Relaxed structures: P63/m Ba4Ta2O9(10-12) on Pnma Mg2SiO4(100)

1 cell of Ba4Ta2O9(10-12) on 4 of Mg2SiO4(100), with [1-210] along [010]; the film is strained by −2.1% and −2.8% in the plane and +2.4% along its normal. The learned potential PET-MAD placed the film on the substrate, for up to three pairs of terminations. DFT then relaxed up to 6 Å on each side of the interface, with the rest of the substrate held and the rest of the film rigid, and the same atoms of each slab alone.

The strained slab of P63/m Ba4Ta2O9(10-12) alone (40 Ba, 90 O and 20 Ta atoms), relaxed in r2SCAN+rVV10:
150
Lattice="0 5.9408 0 -18.9575 0 0 0 0 35.84" pbc="T T F"
O -3.323 0.026 6.496
O -3.308 3.071 6.635
Ba -1.167 4.5 6.859
O -0.917 1.57 7.09
O -13.66 2.284 7.133
Ba -12.401 4.564 7.292
Ta -2.902 1.493 7.515
Ba -16.228 4.299 8.443
O -18.296 5.723 8.617
O -4.444 1.505 8.717
Ba -4.152 4.461 8.686
O -14.146 5.77 8.728
Ba -6.882 1.52 8.838
O -11.492 0.462 8.855
Ta -13.421 1.625 8.856
O -2.056 0.075 8.972
Ta -0.329 1.355 9.019
O -12.016 3.054 9.127
O -17.973 2.693 9.243
O -1.925 2.787 9.153
O -9.271 2.153 9.361
O -14.779 2.623 9.683
Ba -9.097 4.594 9.989
O -6.422 3.559 10.182
Ta -10.86 1.666 10.361
Ba -0.57 4.38 10.803
O -6.668 0.227 10.943
O -0.427 1.06 10.929
O -12.784 1.279 10.992
Ba -3.477 1.532 11.159
Ba -13.336 4.489 11.156
O -4.086 4.798 11.341
Ba -16.317 1.546 11.361
O -10.809 3.256 11.432
O -16.399 4.837 11.41
O -10.036 0.467 11.562
Ta -6.026 4.567 11.781
O -7.616 4.138 12.752
O -2.278 3.349 12.851
Ba -7.386 1.564 13.059
O -5.101 3.088 13.052
O -17.388 2.911 13.265
O -14.685 3.36 13.273
Ta -16.44 4.539 13.296
Ba -0.55 1.565 13.374
Ba -10.028 4.533 13.372
O -2.66 0.204 13.485
Ta -3.612 4.522 13.455
O -5.37 5.705 13.481
O -14.953 0.038 13.696
Ba -12.676 1.558 13.686
O -17.784 5.708 13.889
O -12.438 4.921 14
O -8.95 0.405 14.854
Ta -14.005 4.506 14.966
Ba -4.133 1.539 15.214
O -3.727 4.145 15.308
O -16.036 4.261 15.423
O -9.249 3.215 15.484
Ba -16.143 1.544 15.627
Ba -6.673 4.547 15.648
O -13.575 2.877 15.799
O -6.78 1.842 15.858
O -0.119 1.942 15.97
Ba -18.687 4.551 16.059
Ta -8.806 1.586 16.316
O -13.861 5.686 16.428
O -10.372 1.167 17.283
O -5.034 0.379 17.381
O -7.858 0.118 17.583
Ba -10.142 4.535 17.59
O -17.441 0.39 17.804
Ta -0.239 1.569 17.826
O -1.187 5.882 17.796
Ba -12.784 1.563 17.903
Ba -3.306 4.535 17.905
Ta -6.368 1.551 17.986
O -8.126 2.735 18.012
O -5.417 3.174 18.016
O -17.709 3.008 18.227
Ba -15.432 4.528 18.217
O -1.583 2.738 18.419
O -15.194 1.95 18.531
O -11.707 3.375 19.385
Ta -16.761 1.536 19.496
Ba -6.889 4.509 19.745
O -6.484 1.175 19.839
O -12.006 0.244 20.015
O -18.792 1.291 19.953
Ba -9.429 1.576 20.179
Ba -18.9 4.514 20.158
O -16.331 5.848 20.33
O -9.536 4.812 20.388
O -2.876 4.913 20.501
Ba -2.486 1.581 20.59
Ta -11.562 4.557 20.847
O -16.617 2.715 20.959
O -13.128 4.138 21.814
O -7.791 3.349 21.912
Ba -12.899 1.564 22.121
O -10.614 3.088 22.114
O -3.943 2.911 22.327
O -1.24 3.36 22.335
Ba -6.063 1.565 22.436
Ba -15.541 4.533 22.434
Ta -2.995 4.539 22.357
O -8.173 0.204 22.547
Ta -9.125 4.522 22.517
O -10.883 5.705 22.543
Ba -18.189 1.558 22.748
O -1.508 0.038 22.757
O -4.339 5.708 22.95
O -17.951 4.921 23.062
Ta -0.577 4.493 24.04
O -15.542 2.645 24.223
O -9.167 4.224 24.399
O -14.746 5.803 24.367
Ba -9.227 1.565 24.48
O -2.521 4.267 24.464
Ba -3.127 1.578 24.661
Ba -12.224 4.587 24.671
O -12.778 1.85 24.812
O -6.206 2.058 24.883
O -18.886 2.905 24.892
Ba -5.992 4.678 25.023
Ta -14.706 1.462 25.434
O -0.201 5.524 25.616
Ba -16.414 4.455 25.856
O -10.776 0.527 26.188
O -16.286 0.965 26.438
O -4.668 0.333 26.65
O -7.58 0.417 26.591
O -13.56 0.111 26.682
Ta -6.265 1.763 26.804
O -4.55 3.045 26.833
O -14.102 2.737 26.901
Ta -12.148 1.543 26.968
Ba -18.67 1.583 26.984
O -2.145 1.621 27.103
O -11.415 3.328 27.086
Ba -2.425 4.574 27.143
O -7.268 3.328 27.21
Ba -9.309 4.749 27.383
Ta -3.687 1.612 28.296
Ba -13.181 4.549 28.519
O -11.992 0.928 28.709
O -5.672 1.549 28.727
Ba -5.416 4.542 28.969
O -3.279 0.026 29.156
O -3.273 3.093 29.298
